Relaxed structures from a DFT study of one triplet O2 molecule in amorphous HfSiO4

They can include metastable forms, forms that only their symmetry keeps from distorting, and reference structures, such as a clean host or a free molecule. Many lattices were held, and may come from another functional. Learned potentials proposed many of the starting structures, and made any amorphous part.

A cell of the film with one added O2 (18 Hf, 74 O and 18 Si atoms, net moment 2 μB), relaxed in r2SCAN+rVV10:
110
Lattice="11.6699 0.1349 -0.0654 0.1347 11.7919 0.1123 -0.0658 0.1134 11.0228" pbc="T T T"
O 7.375 2.963 0.317
O 3.142 7.317 0.345
Si 9.768 11.863 0.333
O 2.868 2.942 0.365
Hf 6.344 11.057 0.47
O 1.597 5.178 0.654
O 10.284 10.395 0.751
Hf 5.551 2.394 0.905
Hf 9.243 8.736 1.014
Hf 10.203 3.135 1.189
O 9.739 1.202 1.345
O 9.956 5.136 1.305
Si 1.848 3.755 1.408
O 5.134 9.634 1.439
O 0.461 2.952 1.487
O 4.843 4.298 1.511
Si 6.706 6.115 1.46
O 7.711 9.926 1.722
O 7.784 7.349 1.767
Hf 3.814 8.246 1.936
O 6.303 0.715 1.985
O 5.455 6.961 2.086
O 10.497 7.683 2.088
O 7.179 4.887 2.428
Si 10.421 6.132 2.471
O 2.17 8.983 2.711
O 2.621 3.918 2.824
Hf 6.612 8.694 2.897
Si 4.254 4.069 3.004
O 9.242 3.215 3.053
O 4.868 2.523 3.2
O 0.159 5.499 3.178
Si 8.323 4.532 3.479
O 9.281 5.852 3.697
Hf 5.71 0.82 3.896
O 4.74 8.326 3.912
Si 2.08 9.96 3.982
O 3.352 10.959 3.969
O 6.246 10.537 4.123
O 4.64 5.083 4.193
O 0.531 10.371 4.207
O 8.013 8.71 4.344
O 7.488 0.927 4.696
Si 0.504 5.985 4.689
O 1.839 6.898 4.678
O 7.787 3.81 4.83
O 9.981 11.853 4.84
Hf 9.219 2.131 4.989
O 11.099 2.659 5.078
Hf 8.217 10.64 5.133
O 10.995 7.067 5.152
O 7.299 6.312 5.327
Hf 4.625 9.93 5.344
Si 11.099 10.711 5.322
O 2.608 9.188 5.437
Hf 5.289 6.482 5.518
O 0.869 4.719 5.604
O 9.964 9.538 5.607
O 4.748 0.264 5.671
Hf 9.126 7.386 5.664
Si 2.325 7.652 6.022
O 5.557 2.85 6.063
Si 0.423 3.286 6.164
O 5.794 8.437 6.156
O 1.742 2.337 6.38
O 4.421 3.112 6.441
O 3.644 6.969 6.555
Hf 7.763 4.695 6.739
O 0.248 10.844 6.726
O 8.939 2.959 6.801
O 9.273 5.814 6.874
O 7.486 10.626 6.911
O 5.791 5.362 7.188
O 1.248 7.808 7.175
Si 4.647 0.147 7.327
O 9.615 0.574 7.488
O 4.678 10.285 7.471
O 11.422 3.587 7.563
O 8.175 8.169 7.653
O 3.214 0.682 7.833
Si 1.992 1.734 7.861
O 5.945 0.758 8.011
Hf 6.243 8.963 8.066
O 10.662 7.816 8.268
O 0.615 1.073 8.449
Hf 10.203 2.289 8.406
Hf 11.35 11.189 8.535
Si 0.566 7.968 8.614
Hf 7.904 11.801 8.624
O 2.486 2.975 8.795
Si 9.313 8.543 8.771
O 9.517 10.171 8.795
O 7.424 4.472 8.903
O 8.088 1.99 8.979
O 5.448 7.469 9
O 0.69 9.457 9.215
Hf 5.588 5.528 9.262
O 1.164 6.851 9.611
O 6.618 10.296 9.585
O 3.335 5.295 9.796
O 10.441 0.692 9.944
Si 7.984 3.306 9.902
O 4.969 3.486 9.921
Si 3.36 3.606 9.957
O 9.634 3.455 10.171
O 8.909 8.093 10.258
Si 2.253 6.286 10.629
O 8.149 11.845 10.791
O 5.001 0.9 10.861
O 6.542 5.862 10.952

A cell of the film with one added O2 (18 Hf, 74 O and 18 Si atoms, net moment 2 μB), relaxed in r2SCAN+rVV10:
110
Lattice="11.9162 0.0882 -0.0475 0.099 10.9566 -0.0227 -0.0435 -0.0213 11.7069" pbc="T T T"
O 1.692 7.497 0.322
Hf 5.894 9.929 0.323
Hf 0.017 0.438 0.388
O 10.99 2.404 0.379
O 3.705 10.311 0.514
O 5.977 4.742 1.004
O 9.937 4.917 1.014
O 10.222 10.705 1.03
Hf 3.477 7.989 1.086
O 7.697 8.696 1.103
O 1.596 3.688 1.247
O 6.143 0.59 1.424
O 8.422 1.999 1.486
O 1.398 0.533 1.745
O 2.718 3.427 1.662
O 4.117 6.374 1.937
Si 2.93 10.746 1.898
O 5.252 8.959 2.131
Hf 10.118 3.328 2.202
Si 5.495 5.603 2.29
Si 7.294 1.144 2.352
O 2.612 9.202 2.521
Si 9.947 10.83 2.649
O 6.695 6.618 2.694
O 8.307 10.797 2.894
Hf 6.997 8.477 3.014
O 3.71 0.37 3.115
O 10.558 1.309 3.064
O 10.573 9.588 3.466
O 6.807 1.991 3.615
O 8.814 3.7 3.619
O 11.547 3.726 3.567
O 5.258 4.636 3.56
Hf 3.891 9.619 4.224
Si 7.803 2.874 4.556
O 5.782 9.179 4.674
Hf 11.655 1.986 4.829
O 8.054 8.317 4.829
O 9.828 6.392 4.941
O 0.777 8.633 4.857
Si 11.331 9.545 4.943
O 1.155 6.047 4.986
O 3.242 7.844 4.974
Si 5.659 4.879 5.11
Hf 11.373 5.201 5.209
O 11.476 0.107 5.365
O 8.711 1.765 5.383
O 1.607 1.897 5.393
O 6.919 3.877 5.445
O 6.071 6.394 5.414
Si 1.758 7.472 5.454
Si 9.234 7.652 5.745
O 3.209 10.635 5.738
O 10.363 8.78 6.01
O 10.917 3.326 6.083
O 4.397 4.542 6.053
Si 2.679 1.116 6.338
Hf 6.43 8.09 6.278
O 3.967 2.052 6.58
Si 8.677 1.309 6.954
O 11.218 5.608 7.133
O 8.299 7.45 7.115
O 1.661 7.535 7.092
O 7.457 0.318 7.237
Si 4.374 3.453 7.242
O 10.001 0.555 7.512
O 8.731 2.73 7.737
O 2.118 0.866 7.85
O 5.877 9.418 7.758
O 5.825 3.295 7.883
Hf 10.365 4.085 7.988
O 5.764 6.987 8.103
O 3.351 3.987 8.389
O 8.542 4.957 8.485
Si 1.958 7.624 8.639
O 0.093 10.115 8.601
O 11.688 2.804 8.726
Si 10.497 10.683 8.808
Hf 7.537 6.559 8.984
O 2.851 9.018 8.98
Hf 7.245 10.436 9.022
O 3.108 6.551 9.125
Hf 7.255 3.344 9.169
O 9.321 9.598 9.19
Hf 4.876 8.428 9.278
Hf 1.74 10.799 9.351
O 7.711 1.384 9.621
Si 3.045 4.962 9.631
O 0.672 7.576 9.597
O 7.228 8.376 9.91
O 6.486 5.222 10.084
O 5.442 10.312 10.055
O 10.436 0.624 10.241
O 1.609 4.592 10.212
O 10.747 4.759 10.151
Hf 0.279 3.217 10.519
O 1.197 1.338 10.7
O 5.93 2.901 10.74
O 8.784 6.454 10.79
O 8.661 3.537 10.851
O 4.05 4.865 10.883
Si 0.478 8.129 11.132
O 0.859 9.753 11.117
Si 5.566 4.385 11.181
Si 9.475 4.979 11.16
Hf 8.892 8.616 11.223
O 7.904 10.529 11.194
Hf 8.843 1.407 11.258
O 4.793 8.082 11.265
O 10.836 8.168 11.493

A cell of the film with one added O2 (18 Hf, 74 O and 18 Si atoms, net moment 2 μB), relaxed in r2SCAN+rVV10:
110
Lattice="11.9162 0.0882 -0.0475 0.099 10.9566 -0.0227 -0.0435 -0.0213 11.7069" pbc="T T T"
Hf 5.645 10.255 0.22
O 1.761 7.509 0.292
Hf 0.031 0.471 0.43
O 11.124 2.463 0.44
O 3.625 10.562 0.514
O 5.989 4.711 0.996
O 9.865 4.881 0.984
O 10.193 10.785 0.997
Hf 3.547 7.948 1.06
O 6.09 0.83 1.36
O 8.38 8.426 1.39
O 8.432 2.046 1.484
O 5.503 9.014 1.824
O 1.324 0.47 1.886
O 4.154 6.36 1.94
Si 2.904 10.779 1.972
Hf 10.127 3.327 2.193
Si 7.267 1.227 2.337
Si 5.527 5.57 2.292
O 0.072 7.387 2.455
O 2.759 9.18 2.508
O 11.484 6.378 2.61
Si 9.886 10.843 2.622
O 6.695 6.614 2.677
O 8.232 10.823 2.818
Hf 7.12 8.465 2.916
O 10.503 1.31 3.072
O 3.693 0.372 3.197
O 11.575 3.701 3.548
O 10.515 9.621 3.464
O 6.82 2.032 3.634
O 5.286 4.6 3.559
O 8.859 3.708 3.66
Hf 3.838 9.636 4.339
Si 7.837 2.882 4.583
O 5.732 9.138 4.578
Hf 11.644 1.987 4.814
O 8.043 8.348 4.815
O 0.757 8.634 4.824
O 9.784 6.396 4.936
Si 11.308 9.556 4.922
O 1.136 6.033 5.016
O 3.209 7.841 5.024
Si 5.671 4.848 5.114
Hf 11.333 5.199 5.162
O 11.486 0.105 5.354
O 8.715 1.738 5.392
O 1.582 1.907 5.438
O 6.077 6.368 5.385
O 6.943 3.872 5.477
Si 1.712 7.467 5.469
Si 9.218 7.664 5.734
O 3.154 10.633 5.848
O 10.872 3.325 6.047
O 10.356 8.783 5.997
O 4.406 4.528 6.057
Hf 6.416 8.078 6.203
Si 2.64 1.141 6.403
O 3.951 2.05 6.596
Si 8.701 1.264 6.955
O 11.178 5.595 7.098
O 8.278 7.456 7.096
O 1.583 7.554 7.096
O 7.507 0.242 7.229
Si 4.367 3.449 7.257
O 10.044 0.545 7.51
O 5.879 9.385 7.687
O 8.722 2.666 7.768
O 2.101 0.928 7.924
O 5.819 3.27 7.888
Hf 10.35 4.065 7.958
O 5.74 6.948 8.06
O 3.347 3.983 8.409
O 8.517 4.91 8.454
Si 1.939 7.628 8.628
O 11.72 2.809 8.666
O 0.104 10.136 8.665
Si 10.507 10.715 8.842
Hf 7.513 6.524 8.937
O 2.844 9.015 8.937
Hf 7.255 10.354 8.995
O 3.074 6.537 9.098
Hf 7.247 3.286 9.175
Hf 4.87 8.412 9.202
O 9.329 9.643 9.235
Hf 1.765 10.796 9.393
Si 3.035 4.962 9.648
O 0.673 7.588 9.604
O 7.655 1.293 9.657
O 7.203 8.329 9.878
O 5.383 10.357 9.91
O 10.724 4.712 10.123
O 6.5 5.176 10.074
O 10.432 0.699 10.257
O 1.626 4.562 10.286
Hf 0.269 3.19 10.479
O 1.217 1.337 10.736
O 5.881 2.872 10.728
O 8.778 6.4 10.74
O 8.66 3.451 10.828
O 4.069 4.918 10.88
Si 9.442 4.915 11.126
Si 0.515 8.143 11.136
Si 5.563 4.367 11.173
O 4.694 8.206 11.183
O 0.881 9.767 11.164
Hf 8.775 1.293 11.288
Hf 8.919 8.496 11.269
O 7.787 10.412 11.303
O 10.877 8.147 11.483

A cell of the film with one added O2 (18 Hf, 74 O and 18 Si atoms, net moment 2 μB), relaxed in r2SCAN+rVV10:
110
Lattice="11.9162 0.0882 -0.0475 0.099 10.9566 -0.0227 -0.0435 -0.0213 11.7069" pbc="T T T"
Hf 5.692 10.16 0.223
O 1.744 7.499 0.307
Hf 0.035 0.453 0.387
O 11.124 2.455 0.409
O 3.665 10.463 0.501
O 6.018 4.73 0.956
O 9.905 4.894 0.956
Hf 3.54 7.932 1.048
O 10.198 10.775 0.959
O 6.115 0.771 1.323
O 8.348 8.432 1.338
O 8.434 2.031 1.447
O 1.358 0.463 1.82
O 5.495 8.965 1.85
O 4.166 6.346 1.927
Si 2.924 10.749 1.939
Hf 10.127 3.327 2.153
Si 7.281 1.199 2.302
Si 5.547 5.565 2.261
O 2.758 9.164 2.505
Si 9.908 10.83 2.582
O 6.727 6.59 2.659
O 8.259 10.808 2.797
Hf 7.142 8.439 2.905
O 10.523 1.302 3.027
O 3.729 0.354 3.145
O 10.555 9.603 3.406
O 11.568 3.722 3.508
O 5.317 4.578 3.514
O 6.82 1.999 3.599
O 8.851 3.683 3.619
Hf 3.887 9.623 4.294
Si 7.837 2.853 4.545
O 5.779 9.127 4.566
Hf 11.657 1.973 4.752
O 8.084 8.325 4.782
O 0.796 8.63 4.763
O 1.151 6.041 4.949
O 9.846 6.386 4.87
Si 11.344 9.543 4.866
O 3.246 7.838 5.005
Si 5.695 4.839 5.066
Hf 11.374 5.179 5.15
O 11.511 0.096 5.304
O 1.622 1.903 5.281
O 6.117 6.352 5.346
O 8.725 1.718 5.355
O 6.946 3.841 5.443
Si 1.741 7.466 5.422
Si 9.267 7.643 5.687
O 3.22 10.653 5.787
O 10.4 8.766 5.946
O 10.913 3.295 6.02
O 4.406 4.54 5.986
Hf 6.455 8.057 6.181
Si 2.629 1.148 6.306
O 3.912 2.084 6.588
Si 8.711 1.239 6.918
O 11.202 5.576 7.077
O 8.33 7.426 7.051
O 1.601 7.542 7.056
O 7.51 0.225 7.196
Si 4.364 3.494 7.208
O 10.054 0.517 7.469
O 8.737 2.643 7.73
O 5.899 9.351 7.671
O 1.964 0.9 7.766
O 5.82 3.337 7.851
Hf 10.374 4.036 7.925
O 5.784 6.916 8.02
O 3.338 4.04 8.348
O 8.549 4.888 8.417
Si 1.959 7.654 8.589
O 0.102 10.092 8.639
O 11.741 2.806 8.659
Si 10.513 10.682 8.801
Hf 7.562 6.516 8.893
O 2.869 9.039 8.891
Hf 7.282 10.32 8.967
O 4.462 1.497 9.145
Hf 7.272 3.289 9.128
O 3.11 6.572 9.076
Hf 4.888 8.354 9.189
O 9.335 9.604 9.178
Hf 1.766 10.827 9.317
O 7.642 1.283 9.617
Si 3.051 4.99 9.614
O 0.711 7.58 9.584
O 7.237 8.294 9.854
O 5.444 10.241 9.923
O 3.607 1.288 9.997
O 6.537 5.182 10.033
O 10.744 4.718 10.09
O 10.415 0.665 10.217
O 1.652 4.574 10.263
Hf 0.28 3.21 10.47
O 1.154 1.333 10.682
O 5.94 2.888 10.716
O 8.809 6.393 10.706
O 8.683 3.452 10.792
O 4.102 4.911 10.829
Si 5.602 4.387 11.135
Si 9.468 4.914 11.098
Si 0.537 8.147 11.113
O 0.919 9.768 11.116
Hf 8.775 1.284 11.246
O 4.714 8.127 11.175
Hf 8.943 8.487 11.233
O 7.822 10.396 11.254
O 10.899 8.162 11.456

A cell of the film with one added O2 (18 Hf, 74 O and 18 Si atoms, net moment 2 μB), relaxed in r2SCAN+rVV10:
110
Lattice="11.9162 0.0882 -0.0475 0.099 10.9566 -0.0227 -0.0435 -0.0213 11.7069" pbc="T T T"
Hf 5.628 10.27 0.245
O 1.73 7.521 0.426
Hf 0.041 0.504 0.492
O 11.17 2.506 0.481
O 3.621 10.58 0.578
O 5.992 4.675 1.035
O 9.869 4.911 1.007
O 10.183 10.801 0.997
Hf 3.552 7.936 1.124
O 6.098 0.855 1.368
O 8.378 8.42 1.425
O 8.457 2.073 1.477
O 5.526 8.994 1.806
O 1.326 0.467 1.954
O 4.175 6.344 1.99
Si 2.908 10.779 2.04
Hf 10.148 3.353 2.2
Si 7.287 1.261 2.327
Si 5.537 5.531 2.334
O 2.783 9.178 2.581
Si 9.877 10.849 2.623
O 6.725 6.557 2.708
O 8.23 10.856 2.829
Hf 7.098 8.415 2.939
O 10.51 1.316 3.059
O 3.692 0.367 3.27
O 10.502 9.617 3.453
O 6.884 2.123 3.593
O 11.585 3.731 3.563
O 5.296 4.561 3.6
O 8.937 3.728 3.731
Hf 3.799 9.633 4.429
O 5.635 8.905 4.537
Si 7.893 2.89 4.613
Hf 11.595 1.996 4.816
O 0.713 8.62 4.835
O 9.786 6.45 4.904
O 8.008 8.369 4.85
Si 11.277 9.559 4.921
O 1.069 6.035 5.038
O 3.149 7.847 5.127
Si 5.685 4.793 5.156
Hf 11.275 5.195 5.197
O 11.461 0.11 5.343
O 5.7 0.318 5.263
O 8.737 1.706 5.415
O 1.53 1.917 5.427
O 6.984 3.854 5.519
O 6.097 6.3 5.453
Si 1.644 7.461 5.522
Si 9.199 7.683 5.749
O 5.877 1.357 5.876
O 3.078 10.648 5.924
O 10.32 8.817 6.014
O 10.839 3.32 6.077
O 4.401 4.459 6.068
Hf 6.389 8.032 6.23
Si 2.497 1.14 6.467
O 3.752 2.078 6.792
Si 8.763 1.23 6.987
O 11.091 5.605 7.123
O 8.273 7.435 7.114
O 1.491 7.53 7.157
O 7.647 0.127 7.274
Si 4.31 3.467 7.334
O 10.132 0.572 7.56
O 5.861 9.379 7.696
O 8.702 2.633 7.796
O 1.876 0.906 7.944
O 5.774 3.239 7.924
Hf 10.324 4.05 7.993
O 5.725 6.938 8.094
O 3.337 4.074 8.478
O 8.482 4.885 8.476
O 11.747 2.853 8.689
Si 1.903 7.652 8.675
O 0.084 10.052 8.764
O 2.821 9.04 8.937
Si 10.515 10.71 8.895
Hf 7.502 6.515 8.96
Hf 7.255 10.32 9.03
Hf 7.218 3.272 9.2
O 3.073 6.593 9.152
Hf 4.841 8.409 9.226
O 9.327 9.652 9.29
Hf 1.733 10.78 9.454
O 7.618 1.278 9.681
Si 3.025 5.029 9.726
O 0.688 7.584 9.709
O 7.19 8.319 9.904
O 5.366 10.348 9.933
O 10.708 4.707 10.147
O 6.489 5.17 10.105
O 10.437 0.731 10.286
O 1.618 4.618 10.361
Hf 0.283 3.215 10.509
O 5.838 2.874 10.743
O 1.218 1.349 10.781
O 8.769 6.396 10.757
O 8.645 3.449 10.85
O 4.068 4.97 10.949
Si 9.43 4.913 11.15
Si 5.551 4.369 11.208
Si 0.509 8.149 11.236
O 4.632 8.211 11.202
O 0.877 9.777 11.246
Hf 8.761 1.274 11.298
Hf 8.916 8.485 11.31
O 7.773 10.4 11.331
O 10.867 8.15 11.558
